Relaxed structures from a DFT study of a Si dangling bond (backed by two Si and one O) near the interface of HfSiO4 on Si(001)

They can include metastable forms and reference structures, such as a clean host or a free molecule. Learned potentials proposed many of the starting structures, and made any amorphous part.

A reaction's end (H5Hf19O89Si123, net moment 1 μB), relaxed in r2SCAN:
236
Lattice="10.8885 0 0 0 10.8885 0 -1.2979 0.0441 32.6726" pbc="T T T"
O 9.277 1.475 0.142
O 3.571 6.835 0.079
O 1.205 3.955 0.156
Si 4.796 5.781 0.449
Si 5.615 10.192 0.429
H 5.405 2.025 0.533
Si 0.243 5.249 0.484
Si 8.133 2.548 0.632
Si 7.433 8.634 0.622
Si 10.367 0.387 0.7
Si 2.524 7.946 0.72
Si 2.284 2.936 0.868
Si 6.326 1.38 1.583
Si 9.323 4.219 1.766
Si 6.43 6.882 1.804
Si 3.815 9.551 1.854
Si 9.166 9.613 1.871
Si 3.834 4.22 1.994
Si 1.018 1.443 2.099
Si 1.077 6.773 2.075
Si 7.866 5.513 3.114
Si 5.184 2.738 3.221
Si 10.531 8.221 3.236
Si 2.457 0.026 3.254
Si 7.821 0.056 3.27
Si 10.552 2.88 3.327
Si 5.096 8.173 3.283
Si 2.469 5.492 3.428
Si 3.787 1.419 4.607
Si 9.177 1.457 4.61
Si 6.553 4.127 4.55
Si 9.166 6.857 4.577
Si 1.06 9.561 4.588
Si 6.467 9.571 4.616
Si 1.053 4.141 4.714
Si 3.797 6.877 4.73
Si 10.581 0.068 5.926
Si 5.122 0.053 5.979
Si 2.417 2.744 6.005
Si 7.857 2.799 5.99
Si 5.19 5.47 5.971
Si 10.545 5.527 5.982
Si 2.396 8.239 6.016
Si 7.833 8.208 5.971
Si 6.491 1.421 7.324
Si 3.796 4.127 7.321
Si 1.026 6.87 7.341
Si 9.222 9.586 7.291
Si 1.042 1.391 7.353
Si 9.217 4.148 7.36
Si 6.504 6.841 7.366
Si 3.764 9.597 7.368
Si 7.856 0.044 8.658
Si 2.402 0.052 8.734
Si -0.311 2.771 8.707
Si 5.143 2.777 8.687
Si 2.414 5.496 8.658
Si 7.862 5.491 8.737
Si -0.323 8.236 8.681
Si 5.125 8.211 8.712
Si 9.186 1.399 10.042
Si 1.08 4.142 10.041
Si 3.795 1.431 10.051
Si 6.481 4.122 10.082
Si 3.742 6.844 10.059
Si 9.225 6.882 10.062
Si 1.034 9.557 10.072
Si 6.515 9.578 10.051
Si -0.348 0.032 11.391
Si 5.155 0.064 11.399
Si 7.819 2.727 11.433
Si 2.465 2.808 11.403
Si -0.282 5.516 11.385
Si 5.109 5.497 11.422
Si 2.389 8.193 11.444
Si 7.858 8.217 11.438
Si 1.074 1.403 12.642
Si 9.217 4.141 12.674
Si 3.8 9.582 12.73
Si 3.8 4.147 12.844
Si 1.038 6.831 12.839
Si 6.464 6.855 12.777
Si 9.202 9.584 12.815
Si 6.458 1.381 12.86
Si -0.259 2.78 13.938
Si 2.409 0.064 14.015
Si 7.821 5.423 14.054
Si 2.436 5.498 14.217
Si -0.352 8.199 14.18
Si 5.137 8.269 14.151
Si 7.819 10.889 14.223
Si 5.121 2.768 14.255
Si 9.289 1.474 15.304
Si 1.024 4.057 15.43
Si 9.056 6.844 15.442
Si 1.12 9.59 15.416
Si 3.635 1.4 15.517
Si 6.572 4.096 15.588
Si 3.826 6.893 15.558
Si 6.491 9.517 15.694
Si -0.16 0.22 16.621
Si -0.533 5.32 16.592
Si 5.592 5.897 16.724
Si 8.326 2.988 16.804
Si 2.705 8.544 16.83
Si 4.865 10.806 16.831
Si 1.983 2.466 16.899
Si 7.289 7.565 16.893
O 9.329 4.223 17.264
O 0.866 1.299 17.396
O 3.818 9.655 17.535
H 9.943 10.36 17.632
O 0.293 6.202 17.676
O 5.324 0.834 18.116
O 8.169 2.055 18.104
H 5.219 5.547 18.117
O 2.041 8.222 18.293
O 2.351 3.003 18.381
O 7.592 7.554 18.507
Hf 0.543 7.18 19.318
O 3.11 0.651 19.621
Si 4.742 1.008 19.61
O -0.354 0.461 19.842
O 9.871 8.574 19.774
Hf 3.156 9.423 19.893
Hf 8.796 1.73 19.959
Hf 1.475 2.103 19.976
O 9.772 5.893 20.006
O -0.159 3.267 20.142
O 4.114 7.739 20.099
O 5.05 2.454 20.234
O 4.288 5.052 20.245
O 7.469 0.392 20.3
O 1.902 6.258 20.328
O 1.229 9.225 20.347
O 8.279 3.646 20.449
Hf 8.204 7.297 20.366
Si -0.271 9.852 20.512
O 5.159 10.542 20.472
Si 9.671 4.395 20.717
Si 3.473 6.373 20.736
Si 4.197 3.626 21.005
O 2.657 3.174 21.095
O 7.56 8.993 21.274
Si 6.58 10.366 21.439
O 7.005 6.23 21.655
O 1.345 0.953 21.891
O 9.292 1.667 22.109
O 3.127 9.763 22.055
O -0.67 9.911 22.073
O 9.916 4.734 22.292
O 3.579 6.564 22.318
O 9.256 7.365 22.351
O 4.864 3.889 22.493
O 5.694 9.245 22.604
Si 2.626 0.299 22.716
O 6.872 0.57 22.653
O 3.8 1.351 22.911
Si 7.978 1.669 23.123
Si 9.621 6.036 23.221
Hf 7.303 8.005 23.194
Hf -0.221 0.401 23.316
Hf 6.512 5.045 23.323
Hf 4.088 8.191 23.317
O 7.29 3.108 23.369
O 5.696 6.965 23.897
O 2.032 7.998 24.007
O 8.21 5.9 24.054
O 1.815 10.906 24.108
Hf 4.549 2.679 24.183
O 0.007 6.175 24.18
O 8.863 0.991 24.351
O 7.793 9.136 24.666
Si 1.312 6.812 24.867
O 5.651 1.304 25.006
O -0.271 10.015 24.95
O 5.588 4.383 25.162
O 2.424 5.666 25.184
O 3.932 9.196 25.159
O 2.988 3.11 25.312
Hf 1.705 9.421 25.72
Hf 8.825 10.314 25.792
Si 2.513 4.393 26.184
O 0.938 7.663 26.195
Si 5.877 1.092 26.568
Si 4.496 9.256 26.682
O 7.411 0.672 26.91
O 9.796 1.164 26.933
O 1.049 4.281 26.9
O 5.617 8.149 27.059
O 5.034 10.717 27.058
Hf 5.685 4.419 27.199
O 1.139 10.57 27.244
O 5.599 2.487 27.302
O 3.569 4.615 27.424
O 8.947 9.167 27.405
O 3.128 9.092 27.517
O 7.612 4.726 27.688
Si 0.161 0.755 27.809
O 1.11 1.994 28.339
O 5.161 6.13 28.645
Si 5.762 7.639 28.618
Hf 8.367 1.1 28.665
Hf 0.59 4.087 28.744
O 9.556 3.22 28.84
Si 8.64 4.617 28.933
Si 8.43 8.888 28.9
O 3.54 0.813 29.021
O -0.927 5.626 29.018
O 7.346 7.675 28.996
O -0.641 0.318 29.185
Si 2.309 1.677 29.495
O 5.247 3.807 29.55
O 7.803 10.268 29.463
O 1.601 5.695 29.639
O 4.865 8.553 29.582
Hf 3.664 5.024 29.709
Hf 3.299 9.753 29.654
O 7.177 2.094 29.796
O 2.408 3.288 29.797
O -1.132 8.5 29.825
O 1.566 8.734 29.909
O 7.727 4.592 30.278
Si 6.565 3.436 30.421
Hf 0.158 6.99 30.383
O 1.562 0.609 30.506
Hf 0.131 10.055 30.708
O 3.93 5.372 31.602
O 3.793 10.214 31.561
O -0.947 6.071 31.72
H 6.571 8.257 31.934
H 1.642 1.456 31.953
O 6.184 3.278 31.967
O 0.367 8.419 32.051
O -0.984 10.837 32.074
O 1.92 2.256 32.426

A reaction's end (H5Hf19O89Si123, net moment 1 μB), relaxed in r2SCAN:
236
Lattice="10.8885 0 0 0 10.8885 0 -1.2979 0.0441 32.6726" pbc="T T T"
O 9.193 1.4 0.138
O 1.132 3.909 0.077
O 3.569 6.777 0.078
Si 0.202 5.219 0.445
Si 4.808 5.736 0.417
Si 5.638 10.168 0.484
Si 8.056 2.472 0.621
Si 7.424 8.574 0.636
Si 10.276 0.293 0.682
Si 2.222 2.831 0.697
Si 2.529 7.888 0.724
Si 9.282 4.16 1.714
Si 6.459 1.19 1.782
Si 3.814 4.087 1.844
Si 6.416 6.822 1.806
Si 3.821 9.486 1.855
Si 9.147 9.53 1.907
Si 0.999 1.357 2.005
Si 1.074 6.698 2.057
Si 5.152 2.648 3.134
Si 7.857 5.451 3.096
Si 10.535 8.142 3.229
Si 2.438 10.857 3.211
Si 10.549 2.81 3.257
Si 5.102 8.116 3.287
Si 7.831 10.883 3.301
Si 2.489 5.382 3.351
Si 6.525 4.049 4.492
Si 3.772 1.355 4.567
Si 9.205 1.402 4.601
Si 9.164 6.786 4.566
Si 1.058 9.501 4.564
Si 6.468 9.503 4.63
Si 1.054 4.067 4.656
Si 3.789 6.787 4.686
Si 10.593 0.01 5.915
Si 7.848 2.742 5.95
Si 5.189 5.4 5.938
Si 10.556 5.456 5.948
Si 2.413 2.685 5.971
Si 7.839 8.141 5.967
Si 2.399 8.168 5.979
Si 5.112 10.888 5.958
Si 1.051 1.334 7.335
Si 6.489 1.369 7.299
Si 3.792 4.068 7.294
Si 9.214 4.09 7.326
Si 1.027 6.81 7.313
Si 6.503 6.773 7.344
Si 3.76 9.534 7.34
Si 9.228 9.531 7.277
Si 2.419 5.446 8.635
Si 7.86 10.885 8.637
Si -0.309 2.72 8.68
Si 5.146 2.728 8.666
Si 7.871 5.437 8.716
Si -0.315 8.182 8.663
Si 5.13 8.157 8.687
Si 2.409 10.885 8.716
Si 3.801 1.382 10.033
Si 9.192 1.353 10.023
Si 1.082 4.095 10.018
Si 3.748 6.797 10.039
Si 9.231 6.834 10.044
Si 6.519 9.53 10.03
Si 6.487 4.074 10.062
Si 1.04 9.508 10.056
Si 5.166 0.021 11.382
Si 7.829 2.687 11.416
Si 2.473 2.768 11.383
Si -0.272 5.474 11.369
Si 5.122 5.458 11.404
Si 2.401 8.152 11.428
Si 7.867 8.177 11.42
Si -0.338 10.881 11.375
Si 1.082 1.369 12.63
Si 9.226 4.104 12.661
Si 3.811 9.544 12.717
Si 6.469 1.343 12.845
Si 3.811 4.112 12.826
Si 1.05 6.793 12.824
Si 6.475 6.82 12.765
Si 9.212 9.547 12.8
Si -0.249 2.75 13.93
Si 2.425 0.035 14.002
Si 7.84 5.395 14.045
Si 5.152 8.238 14.142
Si 5.139 2.741 14.239
Si 2.455 5.471 14.205
Si -0.337 8.167 14.165
Si 7.833 10.858 14.211
Si 9.299 1.445 15.298
Si 1.037 4.036 15.417
Si 9.073 6.82 15.437
Si 1.135 9.561 15.401
Si 3.653 1.378 15.502
Si 6.589 4.072 15.578
Si 3.842 6.869 15.556
Si 6.505 9.492 15.687
Si -0.143 0.192 16.608
Si -0.507 5.307 16.593
Si 5.612 5.874 16.72
Si 8.346 2.971 16.799
Si 2.724 8.533 16.825
Si 4.887 10.796 16.826
Si 1.999 2.446 16.881
Si 7.309 7.546 16.896
O 9.351 4.205 17.253
O 0.89 1.273 17.363
O 3.835 9.65 17.527
H 9.974 10.336 17.632
O 0.312 6.184 17.685
O 5.351 0.826 18.109
O 8.192 2.054 18.11
H 5.239 5.515 18.11
O 2.055 8.224 18.287
O 2.362 2.992 18.36
O 7.621 7.553 18.508
Hf 0.572 7.183 19.321
O 3.149 0.666 19.621
Si 4.782 1.021 19.607
O -0.319 0.479 19.842
O 9.907 8.589 19.78
Hf 3.187 9.44 19.893
Hf 8.835 1.751 19.965
Hf 1.514 2.126 19.985
O 9.801 5.913 20.02
O 4.152 7.758 20.073
O 5.089 2.474 20.22
O -0.118 3.292 20.157
O 7.508 0.418 20.316
O 4.332 5.074 20.25
O 1.943 6.282 20.337
O 1.265 9.242 20.348
Hf 8.232 7.321 20.377
O 8.317 3.665 20.461
Si -0.235 9.87 20.514
O 5.202 10.566 20.482
Si 9.708 4.416 20.735
Si 3.519 6.4 20.734
Si 4.246 3.646 21.007
O 2.704 3.197 21.088
O 7.597 9.021 21.287
Si 6.62 10.396 21.457
O 7.036 6.259 21.665
O 1.393 0.979 21.883
O 9.336 1.697 22.115
O 3.172 9.784 22.052
O -0.626 9.939 22.078
O 9.955 4.763 22.31
O 3.642 6.612 22.313
O 9.29 7.394 22.355
O 4.911 3.905 22.496
O 5.739 9.283 22.625
Si 2.677 0.325 22.707
O 6.923 0.602 22.67
O 3.854 1.374 22.909
Si 8.027 1.704 23.137
Si 9.659 6.07 23.233
Hf 7.355 8.046 23.219
Hf -0.174 0.435 23.316
Hf 6.546 5.079 23.332
Hf 4.136 8.227 23.339
O 7.325 3.137 23.386
O 5.741 7.005 23.922
O 2.097 8.023 24.033
O 1.86 0.047 24.093
O 8.245 5.935 24.063
Hf 4.61 2.688 24.196
O 0.039 6.235 24.194
O 8.923 1.045 24.367
O 7.866 9.197 24.668
Si 1.344 6.857 24.897
O 5.68 1.296 25.041
O -0.218 10.062 24.959
O 5.631 4.41 25.164
O 2.421 5.684 25.221
O 3.985 9.272 25.176
O 3.042 3.139 25.304
Hf 1.74 9.489 25.719
Hf 8.888 10.374 25.819
Si 2.529 4.394 26.196
O 0.969 7.73 26.209
Si 5.919 1.119 26.609
Si 4.552 9.3 26.695
O 7.469 0.733 26.935
O 1.077 4.228 26.92
O -0.995 1.2 27.008
O 5.684 8.202 27.06
O 5.073 10.755 27.143
Hf 5.71 4.445 27.204
O 1.281 10.729 27.189
O 5.597 2.517 27.311
O 3.591 4.651 27.427
O 8.99 9.193 27.398
O 3.19 9.085 27.539
O 7.624 4.713 27.75
Si 0.289 0.827 27.892
O 1.128 2.037 28.603
O 5.222 6.154 28.603
Si 5.833 7.661 28.61
Hf 8.456 1.117 28.692
Hf 0.612 4.088 28.776
O 9.558 3.209 28.917
Si 8.49 8.913 28.901
Si 8.644 4.603 29.002
O 7.41 7.689 28.99
O 3.366 0.785 29.124
O -0.936 5.616 29.07
O -0.559 0.244 29.19
O 7.845 10.285 29.458
O 5.213 3.832 29.56
O 1.616 5.808 29.587
O 4.926 8.537 29.605
Hf 3.348 9.735 29.59
O 7.157 2.091 29.749
Hf 3.652 5.131 29.659
O -1.085 8.51 29.818
Si 2.384 1.779 29.931
O 2.377 3.463 29.87
O 1.617 8.837 29.939
O 7.708 4.56 30.347
Si 6.535 3.413 30.399
Hf 0.142 7.022 30.392
O 1.427 0.791 30.846
Hf 0.191 10.137 30.799
O 3.51 1.936 31.414
H 4.31 2.49 31.403
H 3.784 0.956 31.542
O 3.983 5.403 31.568
O 3.907 10.352 31.575
O -0.98 6.092 31.72
O 6.049 3.129 31.926
H 6.56 8.23 31.939
O -1.188 10.686 32.03
O 0.403 8.406 32.061

A reaction's end (H5Hf19O89Si123, net moment 1 μB), relaxed in r2SCAN:
236
Lattice="10.8885 0 0 0 10.8885 0 -1.2979 0.0441 32.6726" pbc="T T T"
O 9.269 1.46 0.134
O 1.093 3.889 0.094
O 3.987 7.222 0.241
Si 4.896 5.877 0.43
Si 0.154 5.205 0.456
Si 5.623 10.322 0.471
Si 8.094 2.502 0.617
Si 7.437 8.717 0.647
Si 10.403 0.397 0.672
Si 2.592 7.961 0.668
Si 2.27 2.993 0.834
Si 6.471 1.293 1.796
Si 9.289 4.186 1.775
Si 6.519 6.91 1.825
Si 3.82 4.316 1.928
Si 3.791 9.619 1.85
Si 9.209 9.638 1.883
Si 1.117 6.747 1.99
Si 1.029 1.484 2.089
Si 5.172 2.79 3.13
Si 7.908 5.533 3.136
Si 5.11 8.213 3.246
Si 10.592 8.217 3.183
Si 2.464 0.079 3.258
Si 7.861 0.083 3.29
Si 10.545 2.884 3.327
Si 2.476 5.525 3.415
Si 6.554 4.139 4.517
Si 3.82 1.465 4.578
Si 9.215 1.459 4.638
Si 9.235 6.87 4.567
Si 1.086 9.572 4.568
Si 6.499 9.569 4.606
Si 1.073 4.151 4.696
Si 3.826 6.908 4.705
Si 10.61 0.065 5.932
Si 5.205 5.486 5.949
Si 5.15 0.08 5.951
Si 2.441 2.765 5.992
Si 7.864 2.819 5.974
Si 10.58 5.54 5.983
Si 7.869 8.212 5.955
Si 2.419 8.259 6.001
Si 1.082 1.39 7.337
Si 6.522 1.424 7.311
Si 3.824 4.138 7.308
Si 9.242 4.153 7.342
Si 6.541 6.839 7.343
Si 1.07 6.876 7.333
Si 3.801 9.61 7.34
Si 9.252 9.581 7.287
Si 7.883 0.047 8.65
Si 2.434 0.056 8.725
Si -0.284 2.773 8.689
Si 5.167 2.784 8.676
Si 2.446 5.503 8.657
Si 7.888 5.495 8.729
Si -0.294 8.236 8.678
Si 5.158 8.219 8.689
Si 3.83 1.425 10.039
Si 9.224 1.394 10.028
Si 1.111 4.136 10.025
Si 3.786 6.846 10.044
Si 6.548 9.572 10.038
Si 6.516 4.115 10.07
Si 9.26 6.874 10.052
Si 1.074 9.551 10.06
Si -0.314 0.028 11.384
Si 5.185 0.058 11.392
Si 7.852 2.721 11.425
Si 2.493 2.804 11.396
Si -0.251 5.508 11.378
Si 5.144 5.494 11.415
Si 2.426 8.188 11.438
Si 7.888 8.211 11.43
Si 1.111 1.392 12.635
Si 9.253 4.131 12.665
Si 3.838 9.573 12.726
Si 6.492 1.37 12.849
Si 3.836 4.138 12.832
Si 1.077 6.818 12.826
Si 6.5 6.846 12.771
Si 9.238 9.572 12.803
Si -0.227 2.77 13.939
Si 2.442 0.054 14.017
Si 7.856 5.411 14.053
Si 5.155 2.758 14.249
Si 2.47 5.488 14.215
Si -0.318 8.183 14.168
Si 5.17 8.257 14.152
Si 7.849 10.875 14.215
Si 9.317 1.457 15.293
Si 1.062 4.043 15.427
Si 9.091 6.833 15.435
Si 1.151 9.569 15.404
Si 3.671 1.393 15.513
Si 6.607 4.082 15.584
Si 3.856 6.882 15.558
Si 6.528 9.504 15.69
Si -0.137 0.195 16.606
Si -0.496 5.311 16.593
Si 5.623 5.882 16.722
Si 8.363 2.968 16.809
Si 2.731 8.535 16.837
Si 4.897 10.795 16.831
Si 2.009 2.446 16.907
Si 7.324 7.549 16.899
O 9.363 4.209 17.25
O 0.894 1.272 17.357
O 3.851 9.642 17.509
H 9.97 10.337 17.621
O 0.325 6.196 17.669
O 5.352 0.818 18.117
O 8.213 2.032 18.101
H 5.249 5.524 18.112
O 2.058 8.222 18.291
O 2.366 2.973 18.388
O 7.625 7.535 18.505
Hf 0.572 7.167 19.328
O 3.137 0.631 19.619
Si 4.77 0.989 19.615
O -0.322 0.437 19.842
O 9.899 8.556 19.775
Hf 3.185 9.411 19.941
Hf 8.828 1.703 19.975
Hf 1.508 2.088 20.016
O 9.805 5.873 20.003
O 4.146 7.72 20.07
O 5.077 2.435 20.236
O -0.125 3.249 20.151
O 4.328 5.029 20.247
O 7.491 0.371 20.299
O 1.942 6.241 20.316
O 8.31 3.626 20.437
Hf 8.226 7.272 20.382
O 1.253 9.193 20.364
Si -0.246 9.83 20.522
O 5.185 10.522 20.474
Si 9.699 4.376 20.718
Si 3.515 6.358 20.727
Si 4.237 3.61 21.021
O 2.692 3.167 21.109
O 7.588 8.974 21.275
Si 6.607 10.344 21.447
O 7.031 6.206 21.655
O 1.377 0.932 21.897
O 9.314 1.648 22.108
O 3.159 9.751 22.063
O -0.648 9.893 22.078
O 9.937 4.714 22.293
O 3.622 6.562 22.304
O 9.281 7.345 22.34
O 4.9 3.865 22.507
O 5.723 9.225 22.603
Si 2.657 0.287 22.734
O 6.898 0.553 22.653
O 3.831 1.341 22.91
Si 8.007 1.645 23.133
Si 9.647 6.02 23.218
Hf 7.336 7.988 23.207
Hf -0.194 0.366 23.345
Hf 4.128 8.171 23.339
O 7.318 3.083 23.39
Hf 6.535 5.019 23.351
O 5.728 6.945 23.909
O 2.082 7.986 24.008
O 8.239 5.889 24.055
O 1.845 10.886 24.119
Hf 4.581 2.649 24.215
O 0.037 6.179 24.161
O 8.893 0.963 24.353
O 7.816 9.122 24.669
Si 1.343 6.802 24.858
O 5.64 1.229 25.026
O -0.25 9.982 24.952
O 5.602 4.362 25.164
O 2.44 5.639 25.152
O 3.997 9.186 25.168
O 3 3.089 25.305
Hf 1.767 9.396 25.75
Hf 8.856 10.286 25.822
Si 2.495 4.373 26.163
O 0.972 7.643 26.189
Si 5.881 1.056 26.595
Si 4.542 9.218 26.702
O 1.014 4.255 26.837
O 7.424 0.659 26.927
O 9.805 1.121 26.927
O 5.671 8.115 27.063
O 5.063 10.678 27.134
Hf 5.648 4.393 27.226
O 1.192 10.603 27.197
O 5.55 2.463 27.276
O 3.534 4.62 27.413
O 8.988 9.139 27.422
O 3.163 9.064 27.512
O 7.571 4.646 27.724
Si 0.183 0.737 27.799
O 1.096 2.002 28.322
O 5.167 6.119 28.65
Si 5.831 7.609 28.628
Hf 8.382 1.056 28.692
Hf 0.546 4.073 28.69
O 9.494 3.103 28.864
Si 8.507 8.842 28.935
O 3.509 0.907 29.031
Si 8.563 4.483 28.992
O 7.419 7.619 28.994
O -1.013 5.487 29.107
O -0.598 0.262 29.164
Si 2.259 1.729 29.527
O 5.133 3.774 29.54
O 1.532 5.709 29.498
O 7.846 10.214 29.486
O 4.978 8.562 29.591
O 7.048 1.99 29.741
Hf 3.579 5.076 29.68
Hf 3.479 9.851 29.674
O 2.328 3.346 29.808
O -1.056 8.486 29.86
O 1.774 8.972 29.964
O 7.622 4.442 30.311
Si 6.429 3.317 30.401
O 1.501 0.78 30.606
Hf 0.009 6.762 30.57
Hf 0.215 10.026 30.695
O 3.905 5.446 31.568
O 3.931 10.405 31.573
O 9.468 6.048 31.747
H 1.758 1.56 31.937
H 6.554 8.366 31.946
O 6.047 3.128 31.957
H 0.985 6.003 31.951
O 0.394 8.377 32.02
O -0.94 10.819 32.081
O 2.038 2.278 32.55

A reaction's end (H5Hf19O89Si123, net moment 1 μB), relaxed in r2SCAN:
236
Lattice="10.8885 0 0 0 10.8885 0 -1.2979 0.0441 32.6726" pbc="T T T"
O 9.191 1.415 0.139
O 1.163 3.916 0.088
O 3.576 6.794 0.087
Si 0.22 5.229 0.441
Si 4.818 5.761 0.417
Si 5.577 10.177 0.434
Si 8.05 2.483 0.624
Si 7.404 8.616 0.625
Si 10.263 0.297 0.677
Si 2.536 7.907 0.728
Si 2.224 2.868 0.788
Si 9.287 4.173 1.705
Si 6.437 1.196 1.755
Si 6.423 6.849 1.803
Si 3.832 4.135 1.89
Si 3.814 9.502 1.874
Si 9.133 9.542 1.907
Si 0.988 1.352 2.016
Si 1.074 6.717 2.054
Si 5.16 2.656 3.143
Si 7.86 5.467 3.09
Si 10.529 8.156 3.227
Si 2.434 10.865 3.229
Si 7.81 0.009 3.29
Si 10.542 2.823 3.258
Si 5.099 8.127 3.292
Si 2.476 5.415 3.375
Si 6.53 4.066 4.493
Si 3.77 1.369 4.574
Si 9.192 1.411 4.595
Si 9.162 6.798 4.567
Si 1.048 9.51 4.573
Si 6.464 9.515 4.633
Si 1.048 4.076 4.662
Si 3.792 6.808 4.701
Si 10.582 0.022 5.916
Si 5.189 5.41 5.943
Si 5.11 0.011 5.963
Si 2.411 2.697 5.977
Si 7.848 2.755 5.952
Si 10.552 5.468 5.952
Si 2.395 8.183 5.989
Si 7.837 8.153 5.968
Si 1.045 1.345 7.336
Si 6.488 1.38 7.301
Si 3.792 4.079 7.299
Si 9.212 4.101 7.332
Si 1.025 6.819 7.318
Si 6.502 6.785 7.348
Si 3.758 9.548 7.348
Si 9.223 9.541 7.282
Si 2.418 5.456 8.64
Si 7.856 10.895 8.641
Si -0.312 2.73 8.685
Si 5.144 2.737 8.67
Si 7.868 5.448 8.72
Si -0.318 8.192 8.667
Si 5.127 8.167 8.692
Si 2.404 10.896 8.72
Si 3.799 1.391 10.036
Si 9.19 1.362 10.027
Si 1.08 4.104 10.022
Si 3.746 6.807 10.044
Si 9.229 6.843 10.048
Si 6.517 9.539 10.034
Si 6.485 4.083 10.066
Si 1.037 9.517 10.061
Si 5.162 0.03 11.386
Si 7.827 2.695 11.42
Si 2.471 2.776 11.388
Si -0.274 5.482 11.373
Si 5.12 5.466 11.409
Si 2.398 8.16 11.432
Si 7.865 8.185 11.424
Si -0.341 10.889 11.379
Si 1.081 1.376 12.634
Si 9.225 4.111 12.665
Si 3.809 9.552 12.722
Si 6.467 1.351 12.848
Si 3.809 4.119 12.831
Si 1.048 6.8 12.828
Si 6.474 6.827 12.769
Si 9.21 9.555 12.804
Si -0.25 2.756 13.934
Si 2.423 0.041 14.007
Si 7.837 5.401 14.049
Si 5.15 8.245 14.146
Si 5.137 2.747 14.243
Si 2.452 5.477 14.209
Si -0.339 8.173 14.168
Si 7.83 10.864 14.214
Si 9.297 1.451 15.301
Si 1.036 4.041 15.422
Si 9.071 6.825 15.44
Si 1.133 9.565 15.405
Si 3.652 1.383 15.507
Si 6.587 4.077 15.583
Si 3.84 6.875 15.559
Si 6.504 9.496 15.69
Si -0.146 0.197 16.61
Si -0.509 5.311 16.596
Si 5.61 5.88 16.723
Si 8.345 2.974 16.804
Si 2.722 8.537 16.829
Si 4.885 10.799 16.829
Si 1.997 2.449 16.887
Si 7.308 7.55 16.899
O 9.349 4.211 17.256
O 0.886 1.276 17.365
O 3.834 9.652 17.527
H 9.969 10.341 17.634
O 0.311 6.19 17.686
O 5.351 0.827 18.113
O 8.194 2.055 18.113
H 5.235 5.52 18.113
O 2.054 8.226 18.29
O 2.361 2.992 18.366
O 7.622 7.555 18.51
Hf 0.573 7.183 19.325
O 3.149 0.664 19.625
Si 4.782 1.02 19.612
O -0.317 0.476 19.847
O 9.908 8.588 19.784
Hf 3.188 9.439 19.901
Hf 8.836 1.749 19.97
Hf 1.515 2.124 19.993
O 9.803 5.911 20.021
O 4.152 7.755 20.073
O 5.089 2.472 20.224
O -0.118 3.289 20.159
O 7.508 0.416 20.318
O 4.333 5.071 20.253
O 1.944 6.279 20.337
Hf 8.233 7.319 20.38
O 1.265 9.238 20.355
O 8.317 3.663 20.463
Si -0.234 9.868 20.52
O 5.202 10.563 20.485
Si 9.708 4.414 20.736
Si 3.52 6.398 20.736
Si 4.247 3.644 21.012
O 2.704 3.196 21.095
O 7.601 9.019 21.288
Si 6.621 10.392 21.459
O 7.038 6.256 21.666
O 1.396 0.976 21.889
O 9.336 1.694 22.118
O 3.173 9.78 22.055
O -0.625 9.937 22.084
O 9.955 4.759 22.311
O 3.641 6.609 22.314
O 9.292 7.39 22.357
O 4.912 3.903 22.5
O 5.743 9.278 22.624
Si 2.679 0.321 22.714
O 6.924 0.597 22.673
O 3.857 1.369 22.911
Si 8.028 1.7 23.14
Si 9.661 6.066 23.234
Hf 7.358 8.043 23.222
Hf -0.171 0.43 23.325
Hf 6.546 5.077 23.334
Hf 4.14 8.224 23.341
O 7.321 3.13 23.391
O 5.744 7.001 23.922
O 2.107 8.015 24.046
O 1.862 0.041 24.099
O 8.248 5.931 24.064
Hf 4.619 2.68 24.2
O 0.043 6.229 24.191
O 8.925 1.043 24.372
O 7.869 9.192 24.671
Si 1.344 6.851 24.904
O -0.217 10.061 24.965
O 5.678 1.282 25.05
O 5.635 4.404 25.167
O 2.419 5.677 25.231
O 3.998 9.286 25.164
O 3.047 3.132 25.303
Hf 1.754 9.478 25.732
Hf 8.89 10.371 25.822
Si 2.53 4.383 26.2
O 0.959 7.725 26.211
Si 5.916 1.108 26.619
Si 4.549 9.295 26.691
O 7.469 0.726 26.941
O 1.077 4.212 26.921
O -0.996 1.203 27.014
O 5.686 8.194 27.035
Hf 5.715 4.435 27.204
O 1.291 10.741 27.184
O 5.067 10.748 27.16
O 5.596 2.508 27.318
O 3.59 4.635 27.433
O 9.001 9.197 27.405
O 3.179 9.071 27.512
O 7.63 4.7 27.752
Si 0.292 0.826 27.891
O 1.139 2.028 28.608
O 5.23 6.142 28.585
Si 5.839 7.65 28.582
Hf 8.457 1.112 28.696
Hf 0.615 4.087 28.779
O 9.566 3.208 28.927
Si 8.488 8.911 28.903
Si 8.649 4.601 29.006
O 7.414 7.682 28.969
O -0.93 5.617 29.068
O -0.552 0.24 29.192
O 3.389 0.79 29.209
O 7.841 10.283 29.459
O 5.215 3.828 29.561
O 1.625 5.81 29.576
O 4.932 8.521 29.573
Hf 3.354 9.716 29.625
Hf 3.656 5.126 29.653
O 7.164 2.09 29.758
O -1.101 8.512 29.837
Si 2.364 1.772 29.948
O 2.374 3.459 29.884
O 1.576 8.848 29.898
O 7.709 4.559 30.35
Si 6.535 3.411 30.4
Hf 0.157 7.043 30.376
Hf 0.198 10.156 30.811
O 1.382 0.863 30.903
O 3.488 1.994 31.543
H 4.298 2.543 31.558
O 3.975 5.396 31.573
O 3.764 10.093 31.575
O -0.949 6.095 31.716
O 6.04 3.14 31.929
H 6.55 8.253 31.937
O -1.205 10.68 32.029
O 0.421 8.423 32.059
H 2.892 2.309 32.263
